Relaxed structures from a DFT study of these cases:
- an O vacancy near the interface of amorphous Al2O3 on amorphous InGaZn4O7
- an O vacancy with added N near the interface of amorphous Al2O3 on amorphous InGaZn4O7

They can include metastable forms and reference structures, such as a clean host or a free molecule. Learned potentials proposed many of the starting structures, and made any amorphous part.

A periodic cell (Al52Ga11In11NO154Zn44, charge -1), relaxed in HSE06:
273
Lattice="11 0 0 0 11 0 0 0 25.5228" pbc="T T T"
Al 3.63 1.344 0.018
Zn 3.574 4.391 0.035
Zn 0.567 1.333 0.195
O 5.524 3.882 0.162
O 8.571 7.756 0.162
Al 10.702 4.582 0.325
Zn 2.243 6.98 0.363
Zn 10.526 7.904 0.426
Zn 5.094 8.628 0.353
Ga 6.654 0.495 0.491
O 7.015 9.727 0.555
In 7.583 5.82 0.66
O 3.208 8.84 0.759
Zn 8.624 2.288 1.423
O 2.998 5.612 1.417
O 6.009 7.198 1.407
O 3.96 1.86 1.677
O 10.437 1.548 1.825
O 6.87 1.357 2.097
O 7.774 3.973 2.058
O 10.875 4.476 2.106
O 0.866 7.602 2.089
In 7.747 8.448 2.096
In 5.718 3.194 2.262
Zn 4.461 6.524 2.377
O 8.643 6.577 2.537
Zn 1.363 5.704 2.568
Zn 2.366 8.912 2.605
Zn 10.742 10.887 2.813
O 9.531 9.361 2.926
Ga 3.047 0.961 3.031
O 1.686 10.695 2.956
Zn 0.331 2.792 3.151
O 4.863 4.872 3.303
Zn 10.487 7.703 3.546
In 8.932 4.824 3.639
O 3.783 7.913 3.613
O 6.941 9.576 3.611
O 4.393 0.021 3.831
Zn 6.293 0.645 3.849
O 2.179 2.454 3.777
O 5.557 2.545 4.351
O 1.955 5.466 4.439
Zn 5.281 8.932 4.44
In 3.423 3.86 4.643
Ga 8.618 10.004 4.568
O 10.199 3.385 4.678
O 10.25 0.151 4.779
Zn 5.741 5.708 4.836
O 0.892 8.362 4.873
O 9.963 6.279 5.005
Zn 2.59 7.327 5.078
O 7.654 0.413 5.343
O 7.571 5.023 5.279
Zn 0.913 10.28 5.349
O 6.317 7.366 5.557
Zn 4.231 0.467 5.717
In 0.382 4.822 5.731
O 8.912 8.598 5.713
Zn 9.396 1.542 5.933
Ga 8.089 6.859 5.903
O 4.635 4.631 6.082
O 2.386 0.217 6.196
In 6.433 3.205 6.192
O 5.07 9.747 6.184
In 10.691 7.893 6.614
O 1.81 3.589 6.654
O 3.229 7.745 6.846
Zn 6.606 10.826 6.91
O 5.337 1.46 7.005
Zn 1.52 1.665 7.034
O 8.159 2.43 7.155
Zn 5.327 8.161 7.255
O 0.55 6.143 7.42
O 0.692 9.494 7.409
Zn 2.764 9.595 7.458
O 10.688 1.477 7.572
O 8.745 6.94 7.707
Zn 4.686 5.127 7.97
O 6.255 4.053 8.178
Zn 2.321 6.781 8.228
O 6.723 9.631 8.421
Ga 1.98 3.828 8.525
O 5.605 6.763 8.536
Zn 4.241 1.2 8.601
Zn 9.693 2.85 8.552
Zn 0.027 10.839 8.628
O 2.527 2.091 8.841
Zn 6.978 2.404 8.857
Zn 7.306 5.617 8.873
O 3.816 10.31 8.93
Zn 10.26 5.703 8.987
O 3.11 5.133 9.082
In 8.286 8.521 9.148
O 8.795 4.458 9.338
O 0.407 3.999 9.423
O 9.492 10.121 9.648
O 2.335 7.75 9.837
O 5.686 1.396 9.946
O 8.566 2.039 10.089
Zn 5.675 10.253 10.1
O 1.14 10.947 10.232
O 10.464 7.127 10.268
O 7.541 7.073 10.406
Zn 5.523 7.263 10.409
In 2.834 9.604 10.707
Ga 8.551 0.351 10.787
In 2.132 1.668 10.956
Ga 8.423 3.675 11.144
Ga 1.103 7.242 11.071
O 4.755 8.834 11.234
O 3.661 3.153 11.316
O 6.604 3.909 11.316
Zn 3.491 5.065 11.259
O 7.211 10.288 11.309
Zn 0.417 4.376 11.401
Zn 10.76 9.917 11.371
Ga 5.396 2.44 11.474
Zn 8.987 6.952 11.735
O 9.616 4.944 11.83
O 3.399 0.28 11.858
O 4.949 6.137 11.95
O 1.204 8.797 12.039
O 0.699 2.616 12.135
O 1.721 5.749 12.053
O 9.758 0.376 12.152
O 9.436 8.655 12.63
Zn 6.463 5.268 12.802
O 8.509 2.687 12.917
Zn 4.741 7.853 12.987
Zn 7.772 9.588 13.024
Ga 10.176 1.911 13.074
N 5.549 1.703 13.217
Al 4.064 0.54 13.459
O 8.034 6.269 13.591
Zn 0.043 8.585 13.7
Zn 9.665 5.275 13.792
O 3.019 7.524 13.888
Al 2.039 6.046 14.037
Ga 7.079 2.408 14.103
Zn 1.53 2.725 14.149
Zn 4.334 3.095 14.116
O 6.353 8.318 14.099
O 2.813 4.415 14.225
O 0.267 6.696 14.244
O 3.023 1.556 14.368
O 10.688 3.854 14.412
O 6.318 4.147 14.399
O 4.234 9.962 14.35
O 0.093 1.297 14.471
O 7.274 10.585 14.639
O 1.256 9.65 14.839
Al 2.866 8.918 14.947
Al 7.592 7.324 14.965
Al 5.806 9.763 15.242
Al 0.401 0.033 15.561
O 7.825 1.886 15.78
O 9.043 7.869 15.837
Al 8.166 0.186 15.99
Al 5.952 4.795 16.048
O 4.396 5.695 16.036
O 1.862 5.986 15.99
O 9.759 10.442 15.999
Al 10.822 3.83 16.131
Al 3.028 4.423 16.138
Al 0.24 6.712 16.055
O 4.611 3.232 16.151
O 1.539 3.279 16.286
O 6.88 6.386 16.256
O 5.351 0.163 16.553
O 10.132 5.462 16.623
O 3.183 8.399 16.592
O 6.309 8.88 16.703
O 7.412 4.17 17.023
Al 9.76 8.971 16.967
O 0.948 0.551 17.068
Al 4.868 1.776 17.105
O 0.354 8.186 17.071
O 9.885 2.921 17.241
Al 3.529 6.488 17.408
Al 1.657 2.012 17.527
Al 7.996 2.551 17.502
Al 8.566 5.386 17.55
O 7.752 10.963 17.729
Al 6.44 7.456 17.8
Al 1.938 8.645 17.831
O 3.11 4.724 17.939
O 3.318 1.537 17.953
Al 6.09 10.228 17.96
O 6.191 2.323 18.209
O 5.033 6.581 18.456
O 7.793 6.601 18.596
O 2.43 7.188 18.628
O 9.516 9.419 18.676
O 2.227 10.025 18.843
O 1.122 2.938 18.934
O 8.827 1.881 19.049
Al 10.22 3.077 19.087
O 9.188 4.577 19.11
O 6.035 8.823 19.096
Al 8.951 0.123 19.218
Al 3.339 0.331 19.243
O 5.095 0.11 19.315
Al 2.529 4.178 19.48
Al 5.756 3.093 19.71
O 3.963 3.106 20.111
O 6.463 4.684 20.062
O 1.159 5.288 20.071
Al 5.208 5.928 20.081
Al 10.028 8.496 20.07
Al 8.198 5.622 20.155
O 0.753 8.404 20.166
O 10.694 0.242 20.269
Al 2.051 6.95 20.333
Al 1.196 10.14 20.423
O 9.364 6.986 20.477
O 3.59 5.574 20.643
Al 5.074 8.634 20.566
O 7.781 10.817 20.556
Al 6.12 0.332 20.827
O 2.468 0.408 20.789
O 10.542 3.023 20.933
O 3.346 8.323 20.976
O 5.922 2.052 21.135
O 5.876 7.148 21.197
Al 0.583 4.352 21.414
O 9.533 9.182 21.646
Al 10.76 1.424 21.658
O 5.329 9.983 21.653
Al 4.285 2.621 21.841
O 2.197 3.76 22.041
O 8.38 5.546 22.027
O 1.855 6.635 22.136
Al 9.044 7.292 22.191
Al 8.426 10.491 22.222
O 0.965 10.072 22.366
O 9.255 1.129 22.527
Al 3.296 5.324 22.502
Al 2.364 0.317 22.579
Al 3.003 8.056 22.74
O 3.976 1.143 22.769
O 4.73 4.068 22.817
O 1.083 1.618 22.918
O 6.862 0.315 23.006
O 10.797 4.808 22.953
O 7.65 7.924 23.01
Al 5.993 7.206 23.08
O 4.23 6.811 23.164
Al 8.968 4.581 23.338
O 10.454 7.487 23.268
O 7.57 3.373 23.4
Al 10.632 9.301 23.364
Al 5.089 10.562 23.372
Al 7.918 1.654 23.549
O 3.28 9.836 23.47
Al 0.838 6.351 23.645
Al 1.656 3.261 23.76
O 8.982 9.942 23.888
Al 6.055 4.21 24.001
O 2.288 5.086 24.08
O 5.769 8.859 24.077
O 6.552 5.869 24.214
O 1.956 7.863 24.207
Al 7.713 8.888 24.543
O 3.026 2.737 24.751
Al 2.132 9.567 24.982
O 5.059 0.406 25.071
O 0.405 3.158 25.088
O 9.089 4.74 25.117
O 0.313 9.526 25.074
O 8.03 1.471 25.271
O 0.357 6.15 25.412
O 2.184 0.322 25.451

A periodic cell (Al52Ga11In11NO154Zn44, charge +4, net moment 1 μB), relaxed in HSE06:
273
Lattice="11 0 0 0 11 0 0 0 25.5228" pbc="T T T"
O 2.158 0.316 0.036
Al 3.625 1.357 0.028
Zn 3.553 4.395 0.017
O 5.506 3.916 0.164
O 8.545 7.742 0.174
Zn 0.618 1.449 0.264
Al 10.674 4.573 0.347
Zn 2.225 6.949 0.363
Zn 5.144 8.608 0.385
Ga 6.662 0.506 0.48
Zn 10.456 7.75 0.494
In 7.538 5.822 0.64
O 7.046 9.741 0.585
O 3.246 8.807 0.78
Zn 8.599 2.345 1.398
O 3.004 5.605 1.436
O 6.036 7.19 1.475
O 3.929 1.897 1.682
O 10.43 1.602 1.846
O 6.854 1.396 2.082
O 7.735 4.029 2.068
O 10.865 4.483 2.135
O 0.86 7.597 2.085
In 7.747 8.463 2.137
In 5.674 3.219 2.236
Zn 4.46 6.509 2.399
Zn 1.379 5.691 2.583
O 8.768 6.648 2.567
Zn 2.363 8.9 2.603
Zn 10.664 10.944 2.804
Ga 3.045 0.985 3.026
O 9.517 9.394 2.988
O 1.657 10.699 3.022
Zn 0.336 2.817 3.198
O 4.853 4.885 3.394
Zn 10.467 7.7 3.526
In 8.931 4.862 3.629
O 3.774 7.906 3.627
Zn 6.296 0.561 3.747
O 6.947 9.565 3.7
O 2.174 2.443 3.844
O 4.374 10.966 3.784
O 5.407 2.466 4.293
Zn 5.225 8.96 4.441
O 1.952 5.467 4.476
Ga 8.655 10.029 4.644
O 10.187 3.421 4.724
In 3.429 3.872 4.706
O 10.278 0.189 4.807
Zn 5.755 5.749 4.882
O 0.927 8.417 4.855
Zn 1.081 10.379 5.048
O 9.908 6.35 5.085
Zn 2.598 7.317 5.088
O 7.654 0.487 5.342
O 7.552 4.981 5.257
Zn 4.248 0.552 5.635
O 6.362 7.371 5.643
In 0.354 4.886 5.757
Zn 9.399 1.639 5.888
In 6.46 3.132 5.949
O 8.916 8.69 5.899
Ga 8.145 6.871 5.971
O 2.399 0.273 6.184
O 4.776 4.52 6.2
O 4.94 9.756 6.208
In 10.786 8.034 6.597
O 1.803 3.612 6.66
Zn 6.57 10.769 6.816
Zn 1.421 1.704 6.904
O 3.269 7.666 6.863
O 5.381 1.487 6.987
O 8.098 2.623 7.117
Zn 5.339 8.116 7.253
Zn 2.88 9.599 7.322
O 0.525 6.215 7.429
O 10.626 1.523 7.544
O 0.869 9.402 7.643
O 8.638 6.87 7.808
Zn 4.642 5.152 8.025
Zn 2.264 6.854 8.275
O 6.675 9.602 8.351
Zn 4.172 1.211 8.49
Ga 1.909 3.853 8.514
Zn 9.683 2.907 8.573
Zn 10.997 10.856 8.552
Zn 6.964 2.307 8.652
O 5.527 6.79 8.67
O 2.558 2.175 8.947
Zn 10.129 5.776 8.899
O 5.854 3.966 9.021
O 3.829 10.313 8.954
O 3.024 5.14 9.143
Zn 7.167 5.661 9.106
In 8.243 8.518 9.117
O 0.299 4.016 9.36
O 8.677 4.489 9.374
O 9.45 10.126 9.589
O 5.626 1.428 9.868
Zn 5.672 10.352 9.916
O 2.485 7.663 9.982
O 8.514 2.043 10.056
O 1.016 0.051 10.215
O 10.461 7.114 10.267
O 7.458 7.174 10.506
Zn 5.457 7.457 10.527
In 2.6 9.668 10.541
Ga 5.342 3.114 10.624
Ga 8.489 0.343 10.71
In 2.1 1.726 10.966
Ga 8.434 3.664 11.137
Ga 1.082 7.241 11.094
Zn 3.374 5.227 11.207
O 7.159 10.229 11.204
Zn 0.328 4.434 11.309
Zn 10.654 9.864 11.313
O 3.782 3.277 11.597
O 6.682 3.866 11.63
O 4.647 9.085 11.557
Zn 8.986 6.965 11.726
O 9.568 4.966 11.865
O 4.948 6.165 11.947
O 3.104 0.254 11.955
O 1.137 8.824 12.002
O 9.637 0.298 12.142
O 0.667 2.689 12.101
O 1.647 5.74 12.076
O 9.411 8.642 12.64
O 5.637 0.772 12.747
Al 4.372 10.41 12.691
Zn 6.549 5.401 12.806
O 8.61 2.639 12.928
Ga 10.24 1.775 12.997
Zn 7.803 9.654 12.997
Zn 4.774 7.608 13.246
N 5.726 1.689 13.554
O 8.043 6.285 13.662
Zn 0.011 8.581 13.71
Zn 4.388 3.384 13.846
Zn 9.713 5.332 13.816
O 2.984 7.453 13.908
Al 1.97 6.011 14.059
O 6.365 8.35 14.098
Zn 1.325 2.944 14.151
O 2.699 4.335 14.154
O 0.39 1.224 14.279
Ga 7.4 2.696 14.268
O 0.247 6.679 14.275
O 4.22 9.859 14.349
O 6.257 4.152 14.432
O 10.556 3.829 14.535
O 7.256 10.613 14.63
O 1.259 9.604 14.831
Al 7.649 7.422 14.991
Al 2.838 8.845 14.985
Al 5.806 9.781 15.3
Al 0.424 0.014 15.515
O 7.899 1.906 15.822
O 4.176 2.816 15.766
O 9.133 7.877 15.825
O 9.764 10.467 15.927
Al 8.158 0.179 16
O 4.404 5.46 16.018
O 1.875 5.916 15.977
Al 3.009 4.244 16.131
Al 6.089 4.958 16.061
Al 0.265 6.721 16.102
Al 10.791 3.854 16.25
O 6.807 6.527 16.212
O 1.471 3.207 16.274
O 5.31 0.11 16.553
O 3.221 8.312 16.594
O 10.191 5.487 16.738
O 6.443 8.93 16.718
O 0.937 0.532 17.024
Al 4.761 1.727 17.01
O 7.497 4.232 16.95
Al 9.817 9.009 16.958
O 0.404 8.21 17.069
O 9.847 2.925 17.322
Al 3.509 6.364 17.387
Al 1.615 1.973 17.574
Al 7.965 2.565 17.553
O 7.745 0.042 17.735
Al 8.658 5.37 17.665
Al 6.426 7.485 17.819
O 3.111 4.596 17.918
Al 1.988 8.594 17.863
O 3.283 1.52 17.972
Al 6.106 10.25 17.988
O 6.076 2.45 18.053
O 5.032 6.517 18.393
O 7.768 6.584 18.581
O 2.428 7.095 18.606
O 9.502 9.441 18.653
O 2.277 10.006 18.822
O 1.076 2.921 18.951
O 8.741 1.905 19.12
O 5.956 8.814 19.076
Al 10.177 3.056 19.16
O 9.163 4.567 19.197
Al 8.946 0.138 19.25
O 5.141 0.161 19.311
Al 3.373 0.32 19.253
Al 2.499 4.141 19.497
Al 5.701 3.084 19.662
O 6.423 4.673 20.042
Al 10.006 8.485 20.04
O 3.933 3.094 20.13
O 1.131 5.272 20.069
Al 5.172 5.922 20.059
O 0.738 8.385 20.088
Al 8.123 5.619 20.195
O 10.698 0.245 20.259
Al 2.024 6.92 20.318
Al 1.212 10.118 20.384
O 9.285 7.005 20.47
O 3.555 5.583 20.64
Al 5.041 8.637 20.576
O 7.78 10.773 20.573
Al 6.134 0.334 20.85
O 2.47 0.402 20.768
O 3.304 8.344 20.942
O 10.518 3.006 20.972
O 5.936 2.063 21.105
O 5.836 7.141 21.191
Al 0.549 4.347 21.415
O 9.569 9.187 21.639
Al 10.756 1.407 21.67
O 5.308 9.988 21.659
Al 4.318 2.623 21.845
O 2.155 3.783 22.051
O 8.333 5.55 22.051
O 1.815 6.671 22.145
Al 8.993 7.273 22.185
Al 8.434 10.469 22.244
O 1.032 9.986 22.32
Al 2.382 0.316 22.541
O 9.252 1.108 22.534
Al 3.275 5.351 22.503
Al 2.93 8.115 22.689
O 3.989 1.145 22.768
O 4.705 4.091 22.82
O 1.089 1.574 22.923
O 6.875 0.294 23.027
O 10.764 4.8 22.955
O 7.624 7.988 22.984
Al 5.954 7.251 23.084
O 4.164 6.891 23.173
O 10.415 7.435 23.249
Al 10.64 9.227 23.223
Al 8.943 4.575 23.347
O 7.547 3.378 23.411
Al 5.106 10.568 23.385
Al 7.92 1.661 23.546
O 3.286 9.852 23.497
Al 0.777 6.289 23.625
Al 1.642 3.251 23.741
O 9.071 9.912 23.914
Al 6.036 4.235 23.991
O 2.277 5.117 24.085
O 5.773 8.881 24.111
O 6.509 5.906 24.209
O 1.867 7.916 24.239
Al 7.735 8.904 24.55
O 2.991 2.73 24.756
O 0.439 9.298 24.976
Al 2.276 9.614 25.025
O 5.048 0.411 25.09
O 0.389 3.187 25.072
O 9.064 4.743 25.135
O 8.043 1.475 25.271
O 0.354 6.121 25.411

A periodic cell (Al52Ga11In11O155Zn44), relaxed in r2SCAN:
273
Lattice="11 0 0 0 11 0 0 0 25.5228" pbc="T T T"
Al 3.615 1.347 0.01
Zn 3.539 4.386 0.044
Zn 0.552 1.335 0.207
O 5.49 3.888 0.154
O 8.55 7.75 0.17
Al 10.684 4.571 0.351
Zn 2.231 6.964 0.395
Zn 5.077 8.616 0.395
Ga 6.638 0.495 0.495
Zn 10.501 7.886 0.461
O 6.999 9.724 0.596
In 7.556 5.813 0.678
O 3.192 8.84 0.781
Zn 8.588 2.326 1.411
O 2.988 5.589 1.451
O 5.988 7.194 1.452
O 3.918 1.885 1.663
O 10.395 1.563 1.804
O 6.844 1.372 2.092
O 7.705 3.989 2.057
O 10.847 4.466 2.139
O 0.86 7.597 2.105
In 7.725 8.444 2.151
In 5.646 3.204 2.256
Zn 4.455 6.488 2.425
O 8.678 6.588 2.534
Zn 1.353 5.681 2.61
Zn 2.363 8.894 2.619
Zn 10.646 10.903 2.757
Ga 3.025 0.974 3.012
O 9.514 9.347 3.003
O 1.635 10.688 2.98
Zn 0.309 2.777 3.178
O 4.839 4.865 3.418
In 8.914 4.827 3.631
Zn 10.494 7.682 3.554
O 3.766 7.895 3.633
O 6.941 9.565 3.72
O 4.359 10.927 3.742
Zn 6.293 0.541 3.762
O 2.135 2.417 3.825
O 5.377 2.412 4.316
O 1.92 5.481 4.492
Zn 5.202 8.962 4.451
O 10.154 3.365 4.716
Ga 8.666 10.032 4.662
O 10.284 0.184 4.783
In 3.379 3.856 4.77
Zn 5.727 5.77 4.901
O 0.945 8.442 4.873
Zn 1.102 10.407 5.01
O 9.888 6.381 5.056
Zn 2.593 7.298 5.109
O 7.66 0.504 5.344
O 7.538 4.999 5.266
Zn 4.275 0.62 5.588
O 6.354 7.402 5.635
In 0.309 4.877 5.791
Zn 9.424 1.672 5.852
In 6.485 3.148 5.937
Ga 8.144 6.886 5.98
O 8.909 8.721 5.96
O 2.427 0.285 6.143
O 4.795 4.532 6.225
O 4.912 9.792 6.208
O 1.856 3.614 6.64
In 10.811 8.095 6.638
Zn 6.579 10.774 6.812
Zn 1.432 1.708 6.863
O 3.307 7.659 6.868
O 5.413 1.494 7
O 8.138 2.635 7.131
Zn 5.356 8.122 7.258
Zn 2.939 9.618 7.291
O 10.648 1.527 7.533
O 0.534 6.254 7.462
O 0.96 9.409 7.714
O 8.586 6.834 7.832
Zn 4.647 5.133 8.045
Zn 2.288 6.877 8.288
O 6.656 9.559 8.307
Zn 4.169 1.209 8.464
Zn 9.679 2.935 8.535
Ga 1.922 3.849 8.505
Zn 6.951 2.286 8.618
Zn 0.065 10.892 8.55
O 5.514 6.785 8.682
O 2.569 2.17 8.947
Zn 10.12 5.78 8.875
O 3.83 10.318 8.968
O 5.851 3.942 9.057
Zn 7.164 5.656 9.091
O 3.026 5.143 9.167
In 8.24 8.527 9.158
O 0.308 4.011 9.357
O 8.68 4.494 9.401
O 9.507 10.14 9.558
O 5.643 1.383 9.84
Zn 5.666 10.32 9.889
O 2.533 7.657 10.02
O 8.522 2.045 10.053
O 1.019 0.064 10.262
O 10.451 7.113 10.272
O 7.446 7.135 10.53
Zn 5.455 7.471 10.52
In 2.633 9.684 10.602
Ga 8.486 0.334 10.659
Ga 5.362 3.04 10.659
In 2.121 1.749 10.981
Ga 1.087 7.233 11.077
O 7.242 10.073 11.06
Ga 8.429 3.657 11.15
Zn 3.396 5.225 11.184
Zn 0.326 4.441 11.285
Zn 10.651 9.863 11.293
O 3.783 3.266 11.615
O 4.669 9.145 11.572
O 6.675 3.842 11.663
Zn 8.973 6.957 11.738
O 9.573 4.966 11.877
O 4.939 6.18 11.949
O 3.097 0.287 12.03
O 1.119 8.813 12.007
O 0.634 2.694 12.111
O 1.656 5.735 12.088
O 9.579 0.263 12.157
O 5.893 0.716 12.6
O 9.386 8.632 12.667
Al 4.516 10.583 12.682
Zn 6.507 5.38 12.83
Ga 10.202 1.759 12.982
O 8.592 2.642 12.957
Zn 7.789 9.728 12.956
Zn 4.782 7.692 13.178
O 5.623 1.655 13.712
O 8.026 6.277 13.668
Zn 0.004 8.581 13.695
Zn 4.368 3.241 13.767
Zn 9.674 5.313 13.816
O 3.002 7.471 13.891
Al 1.99 6.02 14.026
Zn 1.319 2.965 14.098
O 6.37 8.373 14.085
Ga 7.239 2.538 14.183
O 2.716 4.331 14.156
O 0.354 1.251 14.289
O 0.262 6.689 14.283
O 4.25 9.909 14.321
O 6.245 4.125 14.426
O 10.598 3.882 14.541
O 7.314 10.594 14.658
O 1.264 9.615 14.802
Al 2.87 8.894 14.932
Al 7.647 7.445 14.969
Al 5.817 9.813 15.281
Al 0.44 0.019 15.498
O 7.889 1.917 15.813
O 4.166 2.813 15.772
O 9.123 7.889 15.839
Al 8.188 0.203 16.011
Al 6.108 4.954 16.018
O 4.421 5.462 16.026
O 1.914 5.94 15.985
O 9.793 10.486 15.961
Al 3.034 4.235 16.101
Al 0.298 6.729 16.098
O 6.818 6.534 16.2
O 1.481 3.211 16.273
Al 10.807 3.865 16.251
O 5.311 0.113 16.569
O 3.234 8.371 16.561
O 6.421 8.934 16.713
O 10.221 5.505 16.764
O 0.994 0.518 17.004
Al 4.763 1.73 16.997
O 7.506 4.259 16.965
Al 9.825 9.012 16.965
O 0.42 8.226 17.066
O 9.86 2.926 17.316
Al 3.501 6.35 17.375
Al 7.967 2.588 17.523
Al 1.637 1.976 17.565
O 7.752 0.027 17.742
Al 8.667 5.401 17.664
Al 6.421 7.488 17.799
Al 2.018 8.631 17.833
O 3.107 4.589 17.916
O 3.298 1.521 17.988
O 6.082 2.45 18.041
Al 6.1 10.253 17.995
O 5.029 6.518 18.384
O 7.773 6.611 18.588
O 2.437 7.126 18.594
O 9.514 9.44 18.663
O 2.284 10.013 18.847
O 1.081 2.906 18.952
O 8.734 1.92 19.111
O 5.947 8.812 19.073
Al 8.941 0.148 19.246
Al 10.182 3.064 19.162
O 9.172 4.582 19.195
O 5.148 0.167 19.343
Al 3.379 0.333 19.285
Al 2.506 4.142 19.506
Al 5.71 3.073 19.653
O 6.435 4.664 20.025
O 1.122 5.279 20.044
Al 5.18 5.909 20.043
O 3.937 3.067 20.122
O 0.744 8.397 20.126
Al 10.013 8.498 20.064
O 10.69 0.265 20.246
Al 8.135 5.635 20.206
Al 2.026 6.934 20.316
Al 1.199 10.131 20.419
O 9.326 6.997 20.479
O 3.56 5.554 20.609
Al 5.039 8.617 20.577
O 7.774 10.772 20.559
O 2.461 0.4 20.799
Al 6.138 0.333 20.907
O 10.521 3.023 20.976
O 3.31 8.31 20.964
O 5.953 2.074 21.102
O 5.864 7.122 21.163
Al 0.545 4.384 21.425
O 9.547 9.187 21.649
Al 10.758 1.416 21.681
O 5.303 9.955 21.662
Al 4.328 2.608 21.843
O 2.154 3.783 22.029
O 8.339 5.565 22.052
O 1.823 6.629 22.128
Al 9.029 7.306 22.203
Al 8.418 10.465 22.233
O 0.951 10.065 22.361
O 9.241 1.113 22.522
Al 3.276 5.318 22.497
Al 2.361 0.31 22.59
O 3.995 1.125 22.75
Al 2.967 8.052 22.743
O 4.72 4.077 22.797
O 1.084 1.609 22.928
O 6.833 0.325 22.956
O 10.761 4.835 22.961
O 7.62 7.962 22.988
O 4.213 6.815 23.134
Al 5.976 7.207 23.078
O 10.434 7.492 23.288
O 7.544 3.377 23.39
Al 8.942 4.587 23.356
Al 10.619 9.305 23.39
Al 5.065 10.536 23.389
Al 7.9 1.659 23.537
O 3.259 9.829 23.477
Al 0.818 6.352 23.666
Al 1.648 3.259 23.757
O 8.96 9.942 23.904
Al 6.031 4.22 24.001
O 2.276 5.087 24.082
O 5.749 8.855 24.108
O 6.536 5.881 24.209
O 1.944 7.849 24.226
Al 7.694 8.882 24.567
O 3.041 2.734 24.709
Al 2.115 9.558 25.008
O 5.044 0.4 25.069
O 0.407 3.162 25.093
O 9.07 4.719 25.135
O 0.295 9.52 25.098
O 8.007 1.469 25.26
O 0.342 6.141 25.433
O 2.17 0.322 25.456
